Relaxed structures from a DFT study of the reaction In (adatom) + Si (top layer) → In (top layer) + Si (adatom) (an adatom's exchange into the top layer) on clean Si(001)-2×1, strained by −1.5% in its plane

They can include metastable forms and reference structures, such as a clean host or a free molecule. Learned potentials proposed many of the starting structures, and made any amorphous part.

A slab (H32InSi112, net moment 1 μB), relaxed in r2SCAN+rVV10 with the first 64 atoms held:
145
Lattice="15.1441 0 0 0 15.1441 0 0 0 22.5" pbc="T T F"
H 1.893 0.771 6
H 5.679 0.771 6
H 9.465 0.771 6
H 13.251 0.771 6
H 1.893 3.015 6
H 5.679 3.015 6
H 9.465 3.015 6
H 13.251 3.015 6
H 1.893 4.557 6
H 5.679 4.557 6
H 9.465 4.557 6
H 13.251 4.557 6
H 1.893 6.801 6
H 5.679 6.801 6
H 9.465 6.801 6
H 13.251 6.801 6
H 1.893 8.343 6
H 5.679 8.343 6
H 9.465 8.343 6
H 13.251 8.343 6
H 1.893 10.587 6
H 5.679 10.587 6
H 9.465 10.587 6
H 13.251 10.587 6
H 1.893 12.129 6
H 5.679 12.129 6
H 9.465 12.129 6
H 13.251 12.129 6
H 1.893 14.373 6
H 5.679 14.373 6
H 9.465 14.373 6
H 13.251 14.373 6
Si 1.893 1.893 6.98
Si 5.679 1.893 6.98
Si 9.465 1.893 6.98
Si 13.251 1.893 6.98
Si 1.893 5.679 6.98
Si 5.679 5.679 6.98
Si 9.465 5.679 6.98
Si 13.251 5.679 6.98
Si 1.893 9.465 6.98
Si 5.679 9.465 6.98
Si 9.465 9.465 6.98
Si 13.251 9.465 6.98
Si 1.893 13.251 6.98
Si 5.679 13.251 6.98
Si 9.465 13.251 6.98
Si 13.251 13.251 6.98
Si 0 1.893 8.354
Si 3.786 1.893 8.354
Si 7.572 1.893 8.354
Si 11.358 1.893 8.354
Si 0 5.679 8.354
Si 3.786 5.679 8.354
Si 7.572 5.679 8.354
Si 11.358 5.679 8.354
Si 0 9.465 8.354
Si 3.786 9.465 8.354
Si 7.572 9.465 8.354
Si 11.358 9.465 8.354
Si 0 13.251 8.354
Si 3.786 13.251 8.354
Si 7.572 13.251 8.354
Si 11.358 13.251 8.354
Si 3.807 0 9.73
Si 7.511 0 9.728
Si 11.374 0 9.725
Si 15.084 0 9.723
Si 3.852 3.788 9.736
Si 7.54 3.788 9.732
Si 11.402 3.783 9.718
Si 15.133 3.783 9.719
Si 3.827 7.572 9.724
Si 7.505 7.572 9.729
Si 11.37 7.572 9.719
Si 15.094 7.572 9.718
Si 3.853 11.356 9.736
Si 7.541 11.357 9.733
Si 11.402 11.361 9.718
Si 15.133 11.361 9.719
Si 1.866 0.001 11.004
Si 9.439 -0.001 11.007
Si 1.919 3.787 11.011
Si 9.477 3.789 11.006
Si 1.887 7.572 10.983
Si 9.435 7.571 10.999
Si 1.919 11.359 11.011
Si 9.478 11.355 11.008
Si 5.656 0 11.204
Si 13.225 0 11.185
Si 5.705 3.806 11.228
Si 13.272 3.757 11.155
Si 5.659 7.572 11.222
Si 13.228 7.572 11.164
Si 5.704 11.337 11.228
Si 13.272 11.386 11.155
Si 9.468 1.895 12.349
Si 1.945 5.694 12.331
Si 9.455 5.682 12.343
Si 1.945 9.451 12.33
Si 9.454 9.46 12.343
Si 1.896 1.892 12.355
Si 9.468 13.25 12.351
Si 1.897 13.254 12.356
Si 13.226 5.652 12.54
Si 13.225 9.491 12.541
Si 5.69 1.896 12.628
Si 13.255 1.887 12.604
Si 5.691 13.248 12.627
Si 13.255 13.256 12.604
Si 5.687 5.701 12.677
Si 5.686 9.443 12.678
Si 11.257 5.569 13.821
Si 0.079 5.702 13.767
Si 0.079 9.441 13.768
Si 11.257 9.574 13.822
Si 0.092 1.766 13.894
Si 7.686 1.791 13.906
Si 3.693 1.999 13.899
Si 11.272 2.004 13.882
Si 3.651 5.632 13.934
Si 7.712 5.825 13.943
Si 7.711 9.318 13.944
Si 3.65 9.512 13.933
Si 3.694 13.147 13.9
Si 11.274 13.141 13.884
Si 0.092 13.377 13.893
Si 7.685 13.353 13.907
Si 2.791 0.001 14.637
Si 10.384 0 14.632
Si 1.012 3.753 14.622
Si 8.595 3.8 14.634
Si 8.592 11.343 14.635
Si 1.012 11.39 14.621
Si 10.675 7.571 14.901
Si 0.555 7.571 15.111
Si 3.006 7.572 15.109
Si 0.574 -0.001 15.401
Si 8.174 0 15.393
Si 3.21 3.792 15.373
Si 10.825 3.807 15.354
Si 10.824 11.337 15.353
Si 3.209 11.352 15.372
Si 8.284 7.571 15.49
In 13.126 7.571 16.086

A slab (H32InSi112, net moment 1 μB), relaxed in r2SCAN+rVV10 with the first 64 atoms held:
145
Lattice="15.1441 0 0 0 15.1441 0 0 0 22.5" pbc="T T F"
H 1.893 0.771 6
H 5.679 0.771 6
H 9.465 0.771 6
H 13.251 0.771 6
H 1.893 3.015 6
H 5.679 3.015 6
H 9.465 3.015 6
H 13.251 3.015 6
H 1.893 4.557 6
H 5.679 4.557 6
H 9.465 4.557 6
H 13.251 4.557 6
H 1.893 6.801 6
H 5.679 6.801 6
H 9.465 6.801 6
H 13.251 6.801 6
H 1.893 8.343 6
H 5.679 8.343 6
H 9.465 8.343 6
H 13.251 8.343 6
H 1.893 10.587 6
H 5.679 10.587 6
H 9.465 10.587 6
H 13.251 10.587 6
H 1.893 12.129 6
H 5.679 12.129 6
H 9.465 12.129 6
H 13.251 12.129 6
H 1.893 14.373 6
H 5.679 14.373 6
H 9.465 14.373 6
H 13.251 14.373 6
Si 1.893 1.893 6.98
Si 5.679 1.893 6.98
Si 9.465 1.893 6.98
Si 13.251 1.893 6.98
Si 1.893 5.679 6.98
Si 5.679 5.679 6.98
Si 9.465 5.679 6.98
Si 13.251 5.679 6.98
Si 1.893 9.465 6.98
Si 5.679 9.465 6.98
Si 9.465 9.465 6.98
Si 13.251 9.465 6.98
Si 1.893 13.251 6.98
Si 5.679 13.251 6.98
Si 9.465 13.251 6.98
Si 13.251 13.251 6.98
Si 0 1.893 8.354
Si 3.786 1.893 8.354
Si 7.572 1.893 8.354
Si 11.358 1.893 8.354
Si 0 5.679 8.354
Si 3.786 5.679 8.354
Si 7.572 5.679 8.354
Si 11.358 5.679 8.354
Si 0 9.465 8.354
Si 3.786 9.465 8.354
Si 7.572 9.465 8.354
Si 11.358 9.465 8.354
Si 0 13.251 8.354
Si 3.786 13.251 8.354
Si 7.572 13.251 8.354
Si 11.358 13.251 8.354
Si 3.798 0 9.724
Si 7.53 0.003 9.732
Si 11.372 0.003 9.727
Si 15.075 0 9.726
Si 0.015 3.778 9.711
Si 3.831 3.785 9.724
Si 7.553 3.783 9.719
Si 11.404 3.782 9.712
Si 3.794 7.572 9.727
Si 7.513 7.574 9.718
Si 11.363 7.572 9.727
Si 15.113 7.579 9.713
Si 3.835 11.361 9.732
Si 7.565 11.357 9.737
Si 11.412 11.361 9.73
Si 15.129 11.353 9.751
Si 9.454 0.018 11.038
Si 1.923 3.82 11.042
Si 9.482 3.807 11.008
Si 1.871 7.571 11.036
Si 9.425 7.593 11.021
Si 9.501 11.341 11.037
Si 1.858 15.135 11.007
Si 13.292 3.735 11.115
Si 13.247 7.614 11.135
Si 1.924 11.334 11.05
Si 5.697 3.788 11.167
Si 5.652 7.601 11.165
Si 13.257 11.342 11.208
Si 5.703 11.36 11.183
Si 5.658 15.121 11.171
Si 13.212 15.121 11.194
Si 1.87 1.904 12.348
Si 9.498 1.94 12.384
Si 1.899 5.69 12.432
Si 9.382 5.688 12.361
Si 13.286 5.662 12.411
Si 1.938 9.44 12.41
Si 9.488 9.453 12.41
Si 1.89 13.256 12.38
Si 9.478 13.256 12.364
Si 5.636 5.692 12.545
Si 5.699 1.876 12.555
Si 13.253 1.88 12.594
Si 13.191 9.45 12.638
Si 5.656 9.484 12.601
Si 5.687 13.248 12.613
Si 13.252 13.238 12.631
Si 11.331 5.667 13.641
Si 3.724 1.9 13.827
Si 0.064 1.687 13.895
Si 7.654 1.787 13.873
Si 11.309 1.996 13.938
Si 15.118 5.715 13.858
Si 3.744 5.852 13.925
Si 7.558 5.874 13.872
Si 3.717 9.411 13.942
Si 7.637 9.364 13.874
Si 0.05 9.5 13.859
Si 3.712 13.115 13.918
Si 11.269 13.106 13.92
Si 0.088 13.392 13.927
Si 7.678 13.357 13.89
Si 11.225 9.413 13.99
Si 0.829 3.733 14.516
Si 8.356 3.857 14.59
Si 8.553 11.34 14.638
Si 1.034 11.419 14.605
Si 2.776 15.091 14.651
Si 10.386 15.121 14.663
Si 3.106 3.839 14.953
Si 10.437 7.431 15.087
Si 10.645 3.931 15.158
In 1.264 7.601 15.157
Si 3.238 11.293 15.335
Si 8.162 0.01 15.368
Si 8.054 7.597 15.393
Si 10.761 11.304 15.38
Si 0.564 15.133 15.449
Si 3.833 7.609 15.521
Si 11.878 5.799 15.968
